Relaxed structures from a DFT study of a Si dangling bond (backed by two Si and one O) near the interface of Al2O3 on Si(001)

They can include metastable forms and reference structures, such as a clean host or a free molecule. Learned potentials proposed many of the starting structures, and made any amorphous part.

A periodic cell (Al54H3O93Si104, charge -1), relaxed in r2SCAN:
254
Lattice="10.8885 0 0 0 10.8885 0 0.0498 0.3116 31.9149" pbc="T T T"
O 1.421 4.209 0.064
O 4.007 7.074 0.114
Si 8.348 2.57 0.537
Si 0.217 5.274 0.536
Si 5.084 5.903 0.53
Si 5.989 10.414 0.489
Si 7.715 8.741 0.641
Si 10.678 0.44 0.67
Si 2.54 3.159 0.709
Si 3.021 8.236 0.731
Si 6.851 1.321 1.837
Si 1.362 6.938 1.819
Si 6.781 6.952 1.844
Si 9.539 4.147 1.88
Si 9.479 9.682 1.872
Si 1.407 1.526 1.973
Si 4.088 4.317 1.982
Si 4.298 9.66 2.006
Si 2.82 0.128 3.244
Si 5.495 2.814 3.157
Si 8.18 5.567 3.17
Si 0.01 8.293 3.178
Si 8.189 0.114 3.347
Si 10.869 2.834 3.331
Si 2.69 5.632 3.319
Si 5.522 8.246 3.382
Si 4.136 1.511 4.608
Si 6.837 4.188 4.552
Si 9.536 6.932 4.57
Si 1.397 9.644 4.563
Si 9.545 1.472 4.693
Si 1.363 4.22 4.654
Si 4.087 6.931 4.683
Si 6.865 9.617 4.713
Si 0.05 0.094 5.978
Si 5.469 0.127 6.001
Si 2.75 2.845 5.981
Si 8.171 2.859 5.992
Si 5.474 5.53 5.958
Si 10.887 5.584 5.984
Si 2.726 8.304 5.995
Si 8.223 8.252 6.026
Si 1.394 1.464 7.349
Si 4.12 4.194 7.337
Si 6.831 1.485 7.369
Si 9.54 4.21 7.356
Si 1.376 6.931 7.358
Si 6.827 6.885 7.354
Si 4.092 9.65 7.359
Si 9.587 9.63 7.356
Si 2.733 0.103 8.732
Si 8.214 0.105 8.706
Si 0.013 2.822 8.706
Si 5.458 2.844 8.716
Si 8.187 5.547 8.737
Si 2.761 5.553 8.692
Si 0.03 8.285 8.734
Si 5.46 8.265 8.704
Si 1.393 4.19 10.042
Si 4.105 1.47 10.06
Si 9.55 1.46 10.108
Si 6.831 4.177 10.093
Si 4.109 6.899 10.088
Si 9.545 6.936 10.079
Si 1.373 9.63 10.118
Si 6.846 9.624 10.054
Si 5.498 0.125 11.384
Si 2.723 2.803 11.411
Si 0.038 5.562 11.38
Si 2.738 8.252 11.448
Si 8.167 2.806 11.468
Si 5.515 5.568 11.454
Si 8.168 8.262 11.461
Si 10.892 10.979 11.503
Si 4.142 4.135 12.717
Si 9.544 4.243 12.72
Si 4.163 9.638 12.704
Si 1.385 1.466 12.839
Si 1.363 6.879 12.81
Si 6.81 1.419 12.859
Si 6.864 6.906 12.897
Si 9.486 9.62 12.876
Si 2.796 5.464 14.047
Si 10.823 2.886 14.065
Si 2.831 10.93 14.081
Si 5.418 2.789 14.179
Si 10.843 8.212 14.197
Si 5.46 8.312 14.173
Si 8.217 5.512 14.262
Si 8.115 10.962 14.318
Si 1.416 4.133 15.392
Si 4.063 6.894 15.384
Si 1.401 9.617 15.402
Si 9.486 1.594 15.542
Si 6.84 4.056 15.543
Si 4.079 1.408 15.589
Si 9.555 6.866 15.717
Si 6.716 9.583 15.768
Si 6.182 6.204 16.034
Si 0.439 0.554 16.456
Si 2.144 2.231 16.596
Si 2.599 8.101 16.703
Si 0.486 5.749 16.79
Si 5.585 0.369 17.133
Si 7.956 2.65 17.062
Si 8.006 8.079 17.097
O 1.506 6.978 17.29
O 6.883 6.777 17.521
O 6.97 1.312 17.553
O 3.55 8.728 17.833
H 0.099 0.262 17.876
O 0.385 4.967 18.225
O 2.228 2.333 18.258
O 8.256 3.354 18.459
O 8.512 8.739 18.476
O 5.193 0.315 18.768
Al 6.388 6.226 19.227
Al 1.662 0.853 19.328
Al 1.138 3.626 19.262
O 1.525 10.035 19.297
Al 7.02 0.881 19.446
O 2.579 4.723 19.488
O 5.463 7.657 19.539
Al 3.763 8.281 19.491
O 8.788 0.631 19.646
O 5.51 4.783 19.554
O 0.392 2.058 19.726
Al 1.202 6.076 19.694
O 7.976 5.681 19.773
O 2.273 7.491 20.027
Al 8.655 9.677 20.002
Al 7.588 3.85 20.119
O 10.712 7.223 20.064
O 6.582 2.321 20.302
Al 4.03 4.52 20.438
Al 0.883 8.79 20.369
O 6.9 10.179 20.4
O 2.964 1.02 20.522
Al 4.493 11.019 20.469
Al 9.846 1.646 20.645
O 0.421 4.696 20.605
Al 9.113 6.708 20.66
O 4.323 9.334 20.798
O 10.212 9.667 20.828
O 9.074 3.197 21.115
O 8.128 8.175 21.121
Al 6.099 8.552 21.05
O 4.215 3.115 21.505
O 6.136 6.761 21.791
O 3.473 5.539 21.911
O 5.213 0.777 21.969
Al 2.966 1.928 22.042
Al 5.879 2.542 22.034
O 6.929 4.12 21.989
O 10.603 0.98 22.096
Al 10.445 4.553 22.106
O 1.415 9.224 22.119
O 9.093 5.756 22.173
O 1.649 3.126 22.35
Al 10.697 10.066 22.54
Al 4.69 6.515 22.702
O 6.283 9.177 22.799
O 7.391 1.727 22.883
Al 8.358 3.185 22.913
Al 2.228 4.703 22.884
Al 8.244 8.498 22.929
Al 6.71 10.97 22.92
O 0.765 5.662 23.028
Al 7.214 5.662 23.014
O 10.03 8.332 23.191
O 2.228 0.93 23.293
O 4.011 7.981 23.301
O 8.418 10.278 23.286
Al 0.538 1.963 23.406
O 10.126 3.275 23.371
Al 2.462 8.786 23.418
O 5.263 2.76 23.925
O 5.508 5.601 23.946
Al 0.057 7.026 23.946
O 7.711 7.171 23.972
O 7.971 4.4 24.244
Al 5.019 9.206 24.282
O 10.88 10.737 24.291
O 3.001 4.217 24.391
O 5.758 10.867 24.515
O 1.5 7.857 24.587
Al 4.763 4.251 24.667
O 3.208 9.786 24.736
Al 9.232 10.492 24.862
Al 2.081 0.454 25.035
Al 5.049 1.452 25.058
O 1.034 2.125 25.219
O 10.278 6.176 25.341
Al 8.879 5.092 25.549
Al 7.427 7.7 25.645
O 3.419 1.603 25.66
O 5.742 8.319 25.661
O 8.587 9.066 25.718
Al 2.334 3.19 25.795
O 8.615 0.637 26.187
Al 2.031 8.477 26.197
O 7.742 6.115 26.442
O 5.877 2.037 26.529
O 4.509 4.367 26.454
O 1.461 10.251 26.467
O 1.861 4.918 26.564
O 9.87 4.241 26.785
O 3.494 7.46 26.758
Al 0.288 5.766 26.898
Al 3.412 5.725 27.037
Al 7.364 1.386 27.133
O 0.82 7.541 27.178
Al 5.208 8.129 27.42
Al 8.248 9.769 27.372
Al 4.738 2.885 27.649
O 2.759 2.9 27.703
O 7.273 8.307 27.7
Al 0.429 10.871 27.763
Al 9.679 2.99 27.966
O 9.953 9.739 27.982
O 7.967 2.659 28.149
Al 7.632 6.602 28.168
O 7.058 10.912 28.19
O 10.638 1.54 28.32
O 5.675 6.557 28.262
O 4.695 9.436 28.389
O 9.452 6.901 28.536
Al 10.664 8.142 28.483
O 0.515 5.238 28.666
O 4.45 1.372 28.76
Al 1.918 4.21 28.796
O 3.332 5.294 28.818
Al 2.72 1.564 28.93
O 5.615 3.79 28.933
O 1.819 10.961 28.954
Al 5.467 10.773 29.108
O 7.968 5.234 29.291
Al 5.011 5.408 29.401
Al 7.297 3.641 29.51
Al 9.822 5.415 29.61
O 9.9 3.52 29.665
O 1.656 2.725 29.858
O 0.588 8.591 29.887
Al 10.868 2.097 30.161
Al 1.416 9.956 30.384
O 5.707 10.918 30.834
O 0.398 0.448 31.024
O 5.51 5.549 31.029
O 7.526 3.155 31.138
O 10.293 6.003 31.169
H 8.179 8.67 31.171
H 3.393 2.832 31.544
O 2.61 9.617 31.533
O 9.774 1.988 31.876

A periodic cell (Al54H3O93Si104, charge +1), relaxed in r2SCAN:
254
Lattice="10.8885 0 0 0 10.8885 0 0.0498 0.3116 31.9149" pbc="T T T"
O 1.38 4.154 0.09
O 3.965 7.031 0.136
Si 8.322 2.546 0.539
Si 5.054 5.869 0.54
Si 5.952 10.388 0.493
Si 0.188 5.24 0.554
Si 10.651 0.422 0.679
Si 7.672 8.705 0.665
Si 2.501 3.113 0.755
Si 2.985 8.196 0.756
Si 6.816 1.294 1.845
Si 9.496 4.12 1.901
Si 1.327 6.9 1.851
Si 6.736 6.919 1.877
Si 9.445 9.653 1.882
Si 1.361 1.489 2.019
Si 4.057 4.284 2.004
Si 4.261 9.627 2.027
Si 5.454 2.773 3.184
Si 8.13 5.528 3.205
Si 10.851 8.256 3.204
Si 2.774 0.08 3.279
Si 2.654 5.591 3.35
Si 8.147 0.078 3.362
Si 10.817 2.8 3.365
Si 5.473 8.208 3.416
Si 4.091 1.468 4.64
Si 6.785 4.145 4.596
Si 9.488 6.895 4.605
Si 1.346 9.598 4.603
Si 9.493 1.432 4.728
Si 1.319 4.18 4.687
Si 4.04 6.888 4.728
Si 6.822 9.581 4.741
Si 5.42 0.082 6.036
Si 2.697 2.796 6.018
Si 8.116 2.81 6.036
Si 5.416 5.479 6.017
Si 10.836 5.54 6.02
Si 2.669 8.255 6.041
Si 10.883 10.937 6.021
Si 8.171 8.211 6.066
Si 1.342 1.417 7.395
Si 6.774 1.435 7.417
Si 4.051 4.133 7.401
Si 9.488 4.165 7.395
Si 6.776 6.843 7.403
Si 1.317 6.88 7.409
Si 4.04 9.603 7.399
Si 9.53 9.585 7.41
Si 5.394 2.775 8.78
Si 10.843 2.776 8.751
Si 2.684 5.495 8.758
Si 8.135 5.496 8.785
Si 5.398 8.218 8.755
Si 10.857 8.23 8.791
Si 2.68 10.937 8.778
Si 8.148 10.942 8.765
Si 4.048 1.387 10.14
Si 1.31 4.132 10.125
Si 6.766 4.13 10.139
Si 4.048 6.843 10.138
Si 9.484 6.879 10.149
Si 6.775 9.572 10.125
Si 9.492 1.416 10.156
Si 1.32 9.576 10.166
Si 2.667 2.742 11.469
Si 8.084 2.749 11.519
Si 5.445 5.509 11.514
Si 10.839 5.508 11.494
Si 2.671 8.181 11.508
Si 8.098 8.208 11.527
Si 5.426 10.922 11.509
Si 10.835 10.926 11.54
Si 4.083 4.077 12.779
Si 9.409 4.185 12.823
Si 4.089 9.502 12.834
Si 1.332 1.4 12.882
Si 6.751 1.38 12.944
Si 1.315 6.827 12.903
Si 9.426 9.573 12.905
Si 6.777 6.857 12.967
Si 10.762 2.825 14.107
Si 2.772 5.401 14.14
Si 10.76 8.176 14.241
Si 2.757 10.851 14.167
Si 5.359 2.772 14.269
Si 5.386 8.197 14.337
Si 8.113 5.474 14.362
Si 8.07 10.895 14.359
Si 1.337 4.097 15.416
Si 1.308 9.545 15.471
Si 4.028 1.356 15.624
Si 9.46 1.513 15.556
Si 4.038 6.711 15.63
Si 6.686 4.085 15.737
Si 9.464 6.854 15.769
Si 6.664 9.552 15.828
Si 0.398 0.505 16.537
Si 2.097 2.208 16.616
Si 0.363 5.694 16.809
Si 2.503 8.018 16.764
Si 7.989 2.639 17.041
Si 5.577 0.378 17.155
Si 5.576 5.64 17.192
Si 7.881 8.016 17.163
O 1.4 6.9 17.445
O 6.977 1.323 17.55
O 6.792 6.744 17.631
O 3.489 8.75 17.799
H 0.059 0.264 17.966
O 0.195 4.88 18.202
O 2.222 2.363 18.264
O 8.412 3.345 18.41
O 8.433 8.735 18.5
O 5.207 0.371 18.796
O 5.234 5.239 18.929
Al 1.066 3.667 19.247
Al 1.681 0.908 19.339
O 2.511 4.798 19.295
O 1.634 10.076 19.338
Al 7.047 0.957 19.434
Al 1.194 6.175 19.545
O 5.476 7.952 19.479
Al 3.702 8.464 19.486
O 8.809 0.659 19.625
Al 6.399 6.476 19.644
O 0.395 2.079 19.726
O 7.978 5.675 19.789
O 10.711 7.3 19.99
O 2.286 7.549 20.022
Al 8.669 9.704 19.997
Al 7.873 3.836 20.073
O 6.647 2.481 20.183
Al 3.938 4.646 20.245
Al 0.906 8.839 20.382
Al 4.456 0.268 20.452
O 2.964 1.16 20.516
O 6.937 10.302 20.463
O 0.458 4.808 20.576
Al 9.165 6.739 20.649
Al 9.9 1.599 20.661
O 4.265 9.488 20.829
O 10.236 9.734 20.815
Al 6.02 8.793 21.005
O 9.197 3.187 21.106
O 8.136 8.191 21.09
O 4.311 3.265 21.296
O 6.078 6.707 21.487
O 3.479 5.616 21.762
O 5.232 0.924 21.902
Al 5.948 2.657 21.945
O 7.035 4.174 21.919
Al 3.072 2.065 22.025
O 10.66 1.011 22.127
Al 10.542 4.63 22.11
O 1.434 9.252 22.116
O 9.141 5.779 22.153
O 1.722 3.237 22.277
Al 4.721 6.546 22.582
Al 10.731 10.093 22.56
O 6.275 9.212 22.749
O 7.445 1.777 22.781
Al 2.279 4.812 22.833
Al 8.458 3.196 22.891
Al 8.271 8.529 22.898
Al 6.749 11.028 22.858
Al 7.313 5.627 23.019
O 0.82 5.753 23.012
O 4.049 7.983 23.246
O 10.048 8.341 23.159
O 8.44 10.308 23.241
O 2.294 1.05 23.254
O 10.214 3.344 23.349
Al 0.64 2.046 23.371
Al 2.506 8.812 23.398
O 5.279 2.825 23.822
O 5.566 5.616 23.79
O 7.672 7.195 23.888
Al 0.097 7.082 23.971
O 8.027 4.393 24.223
O 3.054 4.298 24.317
Al 5.04 9.261 24.25
O 10.915 10.71 24.298
O 5.808 10.931 24.439
Al 4.804 4.314 24.614
O 1.542 7.917 24.592
O 3.284 9.877 24.617
Al 9.257 10.507 24.839
Al 2.155 0.506 25.001
Al 5.104 1.52 24.992
O 1.093 2.173 25.178
O 10.299 6.19 25.328
O 3.482 1.676 25.615
Al 8.921 5.085 25.553
Al 7.43 7.709 25.608
O 5.752 8.349 25.614
O 8.592 9.068 25.648
Al 2.382 3.256 25.768
O 8.617 0.639 26.151
Al 2.04 8.481 26.232
O 4.528 4.4 26.395
O 7.747 6.113 26.384
O 1.551 10.277 26.447
O 5.929 2.091 26.466
O 1.89 4.96 26.492
O 3.518 7.484 26.737
O 9.902 4.235 26.775
Al 0.316 5.765 26.897
Al 3.428 5.748 27.022
Al 7.383 1.398 27.115
O 0.837 7.543 27.177
Al 8.264 9.78 27.319
Al 5.235 8.143 27.395
Al 4.763 2.896 27.607
O 7.3 8.301 27.631
O 2.785 2.931 27.685
Al 0.477 10.867 27.748
O 9.979 9.741 27.9
Al 9.711 2.983 27.965
O 7.996 2.656 28.139
Al 7.65 6.592 28.13
O 5.7 6.565 28.235
O 7.072 10.912 28.154
O 10.674 1.533 28.304
O 4.72 9.442 28.365
O 9.475 6.881 28.49
Al 10.657 8.151 28.462
O 4.482 1.378 28.706
O 0.55 5.224 28.65
Al 1.954 4.208 28.835
O 3.353 5.31 28.796
Al 2.752 1.568 28.907
O 5.633 3.805 28.893
O 1.85 10.961 28.956
Al 5.487 10.776 29.097
O 7.988 5.228 29.26
Al 5.034 5.42 29.389
Al 7.308 3.638 29.497
Al 9.843 5.405 29.601
O 9.931 3.513 29.661
O 1.691 2.715 29.853
O 0.56 8.628 29.863
Al 10.895 2.09 30.166
Al 1.418 9.962 30.392
O 5.688 10.906 30.83
O 0.408 0.455 31.035
O 5.497 5.542 31.028
O 7.524 3.149 31.125
O 10.301 5.985 31.165
H 8.133 8.616 31.198
H 3.349 2.763 31.6
O 2.58 9.575 31.553
O 9.752 1.969 31.883

A periodic cell (Al54H3O93Si104, charge +1), relaxed in r2SCAN:
254
Lattice="10.8885 0 0 0 10.8885 0 0.0498 0.3116 31.9149" pbc="T T T"
O 1.456 4.23 0.027
O 4.031 7.077 0.105
Si 8.364 2.565 0.541
Si 0.24 5.28 0.521
Si 5.104 5.905 0.524
Si 5.999 10.418 0.487
Si 7.73 8.748 0.634
Si 10.692 0.425 0.675
Si 2.563 3.172 0.694
Si 3.039 8.241 0.707
Si 6.862 1.323 1.837
Si 1.381 6.947 1.804
Si 6.8 6.958 1.836
Si 9.563 4.149 1.869
Si 9.489 9.68 1.877
Si 1.427 1.534 1.955
Si 4.104 4.327 1.979
Si 4.308 9.663 1.996
Si 5.511 2.823 3.15
Si 2.837 0.139 3.231
Si 8.202 5.573 3.159
Si 0.03 8.297 3.169
Si 8.202 0.12 3.343
Si 10.891 2.839 3.319
Si 2.706 5.644 3.308
Si 5.537 8.251 3.371
Si 6.853 4.199 4.544
Si 4.152 1.521 4.598
Si 1.381 4.23 4.641
Si 9.555 6.94 4.56
Si 1.413 9.656 4.55
Si 9.562 1.482 4.681
Si 4.104 6.939 4.676
Si 6.878 9.625 4.705
Si 0.067 0.106 5.966
Si 5.486 0.14 5.988
Si 2.766 2.857 5.967
Si 8.19 2.871 5.98
Si 5.488 5.539 5.955
Si 0.018 5.595 5.971
Si 2.744 8.318 5.982
Si 8.243 8.265 6.013
Si 1.411 1.479 7.334
Si 4.127 4.201 7.334
Si 9.559 4.225 7.339
Si 1.394 6.946 7.343
Si 6.846 6.902 7.338
Si 9.605 9.647 7.346
Si 4.11 9.664 7.344
Si 6.847 1.499 7.356
Si 2.753 0.118 8.713
Si 8.231 0.124 8.694
Si 0.031 2.842 8.687
Si 5.473 2.853 8.708
Si 2.77 5.57 8.687
Si 8.208 5.566 8.715
Si 0.053 8.302 8.718
Si 5.481 8.284 8.686
Si 1.398 4.204 10.041
Si 6.863 9.642 10.044
Si 4.119 1.473 10.054
Si 9.571 1.485 10.089
Si 6.846 4.205 10.068
Si 4.134 6.918 10.068
Si 9.565 6.955 10.059
Si 1.395 9.652 10.1
Si 5.516 0.131 11.392
Si 2.743 2.819 11.396
Si 8.166 2.829 11.441
Si 0.037 5.588 11.386
Si 5.532 5.586 11.442
Si 2.761 8.265 11.427
Si 8.208 8.296 11.443
Si 0.029 0.12 11.476
Si 4.167 4.149 12.699
Si 9.523 4.257 12.719
Si 4.169 9.64 12.716
Si 1.4 1.494 12.821
Si 6.826 1.454 12.846
Si 1.386 6.907 12.792
Si 9.518 9.661 12.848
Si 6.888 6.945 12.862
Si 2.812 5.465 14.019
Si 10.832 2.912 14.066
Si 2.851 10.971 14.088
Si 5.428 2.818 14.181
Si 8.264 5.571 14.243
Si 10.881 8.263 14.158
Si 5.533 8.377 14.163
Si 8.143 11.003 14.279
Si 4.087 6.921 15.332
Si 1.424 4.164 15.374
Si 1.425 9.653 15.384
Si 9.51 1.603 15.521
Si 4.088 1.449 15.601
Si 6.875 4.073 15.563
Si 9.602 6.943 15.676
Si 6.755 9.683 15.75
Si 0.458 0.573 16.451
Si 5.851 5.927 16.457
Si 2.145 2.274 16.605
Si 0.498 5.794 16.744
Si 2.631 8.143 16.679
Si 8.019 8.135 17.026
Si 5.587 0.428 17.147
Si 8.028 2.648 17.089
O 1.545 7.005 17.206
O 6.888 6.879 17.251
O 6.978 1.364 17.55
O 3.597 8.731 17.811
H 0.101 0.3 17.868
O 0.364 5.016 18.162
O 2.181 2.372 18.259
O 8.54 8.76 18.401
O 8.413 3.32 18.477
O 5.185 0.377 18.779
Al 1.619 0.885 19.306
Al 0.959 3.665 19.273
O 1.52 10.06 19.265
Al 7.017 0.878 19.465
O 5.503 7.671 19.546
Al 3.773 8.266 19.468
O 8.782 0.607 19.623
O 2.396 4.702 19.609
O 5.248 4.866 19.563
O 0.327 2.058 19.702
Al 1.138 6.098 19.719
O 7.926 5.589 19.846
Al 6.261 6.162 19.991
O 2.266 7.498 19.992
Al 8.669 9.616 19.957
O 10.698 7.276 20.051
Al 7.771 3.758 20.152
O 6.61 2.364 20.271
O 6.937 10.147 20.339
Al 0.885 8.82 20.355
Al 4.399 0.202 20.465
Al 3.866 4.484 20.506
O 0.109 4.788 20.507
O 2.868 1.062 20.556
Al 9.847 1.553 20.667
Al 9.187 6.565 20.704
O 4.297 9.386 20.734
O 10.202 9.671 20.81
Al 6.055 8.693 20.982
O 8.141 8.082 21.084
O 9.125 3.1 21.199
O 4.149 3.083 21.558
O 6.115 6.647 21.735
O 5.286 0.756 21.888
Al 2.738 2.048 22.027
Al 5.866 2.535 22.034
O 6.951 4.085 22.006
O 3.45 5.557 21.958
O 10.633 0.93 22.09
O 1.406 9.246 22.119
O 1.505 3.326 22.177
Al 10.553 4.4 22.166
O 9.114 5.652 22.25
Al 10.651 10.031 22.534
Al 4.694 6.492 22.742
O 6.248 9.147 22.738
O 7.404 1.691 22.876
Al 2.222 4.738 22.946
Al 8.24 8.439 22.881
Al 6.711 10.949 22.884
Al 8.37 3.134 22.971
O 0.761 5.676 23.036
Al 7.267 5.574 23.083
O 10.028 8.318 23.191
O 8.391 10.222 23.225
O 4.011 7.964 23.29
O 2.129 1.085 23.358
Al 2.468 8.793 23.407
O 10.119 3.159 23.495
Al 0.349 1.717 23.649
O 5.313 2.747 23.922
O 7.669 7.149 23.944
O 5.518 5.565 23.955
Al 0.05 7.019 23.97
O 7.968 4.342 24.298
Al 5.02 9.215 24.258
O 10.74 10.834 24.28
O 2.997 4.108 24.372
O 5.809 10.855 24.49
O 1.499 7.889 24.592
O 3.272 9.888 24.587
Al 4.759 4.21 24.678
Al 9.116 10.483 24.842
Al 2.23 0.482 25.094
Al 5.131 1.449 25.065
O 1.048 2.034 25.398
O 10.271 6.158 25.352
Al 8.885 5.062 25.585
Al 7.398 7.675 25.637
O 5.717 8.307 25.638
O 3.504 1.624 25.698
O 8.547 9.045 25.69
Al 2.33 3.188 25.858
O 8.568 0.617 26.182
Al 1.986 8.412 26.248
O 7.729 6.094 26.431
O 1.51 10.21 26.42
O 5.913 2.046 26.544
O 4.482 4.344 26.455
O 1.863 4.936 26.499
O 9.881 4.222 26.807
O 3.475 7.445 26.759
Al 0.29 5.724 26.914
Al 3.395 5.706 27.06
Al 7.371 1.375 27.18
O 0.793 7.502 27.199
Al 5.198 8.114 27.413
Al 8.237 9.749 27.362
O 2.739 2.911 27.745
Al 4.731 2.861 27.653
O 7.261 8.282 27.676
Al 0.44 10.866 27.71
O 9.963 9.721 27.925
Al 9.693 2.973 27.993
O 7.982 2.644 28.183
O 5.66 6.536 28.246
Al 7.623 6.578 28.163
O 7.06 10.884 28.208
O 10.632 1.511 28.331
O 4.689 9.423 28.377
O 9.442 6.875 28.53
Al 10.636 8.13 28.492
O 4.442 1.348 28.747
O 0.533 5.205 28.674
O 3.322 5.285 28.843
Al 2.714 1.538 28.942
O 5.605 3.774 28.935
Al 1.923 4.186 28.922
O 1.81 10.933 28.922
Al 5.461 10.751 29.114
O 7.965 5.214 29.288
Al 5.011 5.397 29.407
Al 7.284 3.629 29.525
Al 9.82 5.396 29.616
O 9.922 3.505 29.685
O 1.66 2.672 29.91
O 0.56 8.577 29.893
Al 10.857 2.057 30.177
Al 1.409 9.936 30.368
O 5.702 10.916 30.834
O 0.398 0.417 31.028
O 5.53 5.543 31.027
O 7.534 3.15 31.148
O 10.302 6.004 31.163
H 8.2 8.679 31.165
H 3.438 2.858 31.537
O 2.629 9.605 31.494
O 9.782 1.969 31.88
